Relaxed structures: P4/mmm BaNb7O9(001) on Fm-3m Cu(100)

2 cells of BaNb7O9(001) on 5 of Cu(100), with [1-10] along [01-3]; the film is strained by −4.8% and −4.8% in the plane and +3.0% along its normal. The learned potential PET-MAD placed the film on the substrate, for up to three pairs of terminations. DFT then relaxed up to 6 Å on each side of the interface, with the rest of the substrate held and the rest of the film rigid, and the same atoms of each slab alone.

The interface (2 Ba, 35 Cu, 14 Nb and 18 O atoms), relaxed in r2SCAN+rVV10:
69
Lattice="2.5239 5.0479 0 -5.0479 2.5239 0 0 0 38.4" pbc="T T F"
Cu -2.524 2.523 7.44
Cu 0 2.523 7.44
Cu -2.524 5.047 7.44
Cu 0 5.047 7.44
Cu -2.524 7.57 7.44
Cu -1.263 1.261 9.158
Cu -3.787 3.784 9.158
Cu -1.263 3.784 9.158
Cu 1.261 3.784 9.158
Cu -1.263 6.308 9.158
Cu 0.001 0.001 10.936
Cu -2.523 2.525 10.936
Cu 0.001 2.525 10.936
Cu -2.523 5.049 10.936
Cu 0.001 5.049 10.936
Cu -1.262 1.262 12.69
Cu -3.786 3.786 12.69
Cu -1.262 3.786 12.69
Cu 1.262 3.786 12.69
Cu -1.262 6.31 12.69
Cu 0 0 14.491
Cu -2.525 2.537 14.475
Cu -0.013 2.523 14.475
Cu -2.511 5.049 14.475
Cu 0.001 5.035 14.475
Cu -1.295 1.275 16.248
Cu -3.773 3.819 16.248
Cu 1.249 3.753 16.248
Cu -1.229 6.297 16.248
Cu -1.262 3.786 16.302
Cu 0 0 17.85
Cu -0.042 2.475 18.043
Cu -2.573 2.566 18.043
Cu 0.049 5.005 18.045
Cu -2.482 5.096 18.044
Nb -1.267 3.784 20.44
O -0.522 1.929 20.501
O -3.123 3.041 20.501
O 0.588 4.531 20.5
Nb 2.519 5.047 20.467
O -2.013 5.64 20.5
Nb -0.628 1.893 22.572
Nb -3.16 3.146 22.573
Nb 0.625 4.424 22.571
Nb -1.907 5.678 22.572
O 1.257 2.523 22.789
O -0.005 6.309 22.789
O -0.633 1.894 24.779
O -3.159 3.151 24.779
Nb -1.268 3.786 24.77
O 0.624 4.42 24.779
Nb 2.518 5.047 24.768
O -1.903 5.677 24.779
O 1.251 2.526 26.842
O -0.01 6.312 26.842
Nb -0.638 1.889 26.94
Nb -3.16 3.159 26.941
Nb 0.626 4.421 26.941
Nb -1.9 5.675 26.94
Nb -0.008 0.006 29.008
Nb -1.27 3.791 29.008
O -0.639 1.897 29.084
O -3.164 3.162 29.084
O 0.622 4.424 29.084
O -1.901 5.683 29.084
Ba -2.53 1.27 31.091
Ba 1.256 2.532 31.091
O -1.277 3.792 31.132
O 2.509 5.054 31.132

The strained slab of P4/mmm BaNb7O9(001) alone (2 Ba, 14 Nb and 18 O atoms), relaxed in r2SCAN+rVV10:
34
Lattice="2.5239 5.0479 0 -5.0479 2.5239 0 0 0 24" pbc="T T F"
O -0.641 1.881 6.695
O -3.165 3.144 6.694
O 0.621 4.406 6.694
O -1.903 5.667 6.695
Nb -1.272 3.774 6.77
Nb 2.514 5.036 6.77
Nb -0.641 1.881 8.776
Nb -3.165 3.143 8.776
Nb 0.622 4.405 8.776
Nb -1.903 5.668 8.776
O 1.252 2.512 9
O -0.01 6.298 9
O -0.642 1.882 10.983
O -3.166 3.144 10.983
Nb -1.273 3.775 10.992
O 0.62 4.406 10.983
Nb 2.513 5.037 10.991
O -1.903 5.668 10.983
O 1.247 2.515 13.055
O -0.015 6.301 13.055
Nb -0.643 1.878 13.153
Nb -3.164 3.147 13.154
Nb 0.622 4.409 13.154
Nb -1.905 5.664 13.153
Nb -1.275 3.78 15.221
Nb 2.511 5.042 15.221
O -0.644 1.886 15.298
O -3.169 3.15 15.297
O 0.617 4.412 15.297
O -1.906 5.672 15.298
Ba 1.252 2.52 17.305
O -1.281 3.781 17.346
O 2.505 5.043 17.346
Ba -0.01 6.306 17.305

The interface (2 Ba, 35 Cu, 14 Nb and 18 O atoms), relaxed in r2SCAN+rVV10:
69
Lattice="2.5239 5.0479 0 -5.0479 2.5239 0 0 0 38.4" pbc="T T F"
Cu -2.524 2.523 6.983
Cu 0 2.523 6.983
Cu -2.524 5.047 6.983
Cu 0 5.047 6.983
Cu -2.524 7.57 6.983
Cu -1.263 1.261 8.701
Cu -3.787 3.784 8.701
Cu -1.263 3.784 8.701
Cu 1.261 3.784 8.701
Cu -1.263 6.308 8.701
Cu 0.001 0.001 10.478
Cu -2.523 2.525 10.478
Cu 0.001 2.525 10.478
Cu -2.523 5.049 10.478
Cu 0.001 5.049 10.478
Cu -1.262 1.262 12.232
Cu -3.786 3.786 12.232
Cu -1.262 3.786 12.232
Cu 1.262 3.786 12.232
Cu -1.262 6.31 12.232
Cu -0.001 0 14.011
Cu -2.523 2.521 14.015
Cu 0.001 2.524 14.014
Cu -2.528 5.049 14.016
Cu 0.001 5.051 14.014
Cu -1.254 1.253 15.798
Cu -3.8 3.781 15.785
Cu -1.258 3.783 15.768
Cu 1.264 3.797 15.792
Cu -1.265 6.318 15.785
Cu -2.522 2.532 17.497
Cu -0.002 2.528 17.523
Cu -2.522 5.043 17.476
Cu -0.01 5.046 17.52
Cu -2.52 7.569 17.594
Ba -2.051 1.359 20.559
Ba -3.318 5.142 20.561
O -4.591 2.619 20.825
O -0.787 3.88 20.833
O -0.163 1.988 22.831
Nb -4.581 2.619 22.829
O -2.688 3.251 22.828
Nb -0.794 3.881 22.83
O 1.098 4.514 22.833
O -1.428 5.774 22.83
Nb -0.164 1.989 24.962
Nb -2.687 3.251 24.961
Nb 1.097 4.513 24.962
Nb -1.426 5.772 24.962
O -2.058 1.358 25.084
O -3.32 5.144 25.084
O -0.167 1.991 27.145
Nb -4.582 2.622 27.104
O -2.69 3.254 27.144
Nb -0.797 3.884 27.104
O 1.096 4.516 27.144
O -1.429 5.777 27.145
O -2.058 1.36 29.111
O -3.32 5.146 29.111
Nb -0.163 1.985 29.387
Nb -2.686 3.254 29.386
Nb 1.1 4.516 29.386
Nb -1.425 5.771 29.387
Nb -4.58 2.627 31.344
Nb -0.794 3.889 31.344
O -0.165 1.994 31.471
O -2.689 3.257 31.465
O 1.097 4.519 31.465
O -1.427 5.78 31.471

The strained slab of P4/mmm BaNb7O9(001) alone (2 Ba, 14 Nb and 18 O atoms), relaxed in r2SCAN+rVV10:
34
Lattice="2.5239 5.0479 0 -5.0479 2.5239 0 0 0 24" pbc="T T F"
Ba -2.059 1.358 6.693
O -4.584 2.619 6.651
O -0.798 3.882 6.652
Ba -3.321 5.145 6.693
O -0.168 1.989 8.703
O -2.691 3.252 8.703
O 1.095 4.514 8.703
O -1.43 5.775 8.703
Nb -4.584 2.62 8.758
Nb -0.798 3.882 8.758
Nb -0.167 1.988 10.846
Nb -2.691 3.251 10.846
Nb 1.096 4.513 10.846
Nb -1.429 5.775 10.846
O -2.06 1.358 10.978
O -3.322 5.144 10.977
O -0.168 1.99 13.023
Nb -4.584 2.621 12.981
O -2.692 3.252 13.022
Nb -0.798 3.883 12.981
O 1.094 4.514 13.022
O -1.43 5.776 13.023
O -2.06 1.358 14.988
O -3.322 5.144 14.988
Nb -0.165 1.984 15.265
Nb -2.688 3.253 15.264
Nb 1.098 4.515 15.264
Nb -1.427 5.769 15.265
Nb -4.582 2.626 17.222
Nb -0.796 3.888 17.222
O -0.166 1.993 17.349
O -2.691 3.255 17.343
O 1.095 4.518 17.343
O -1.428 5.779 17.349
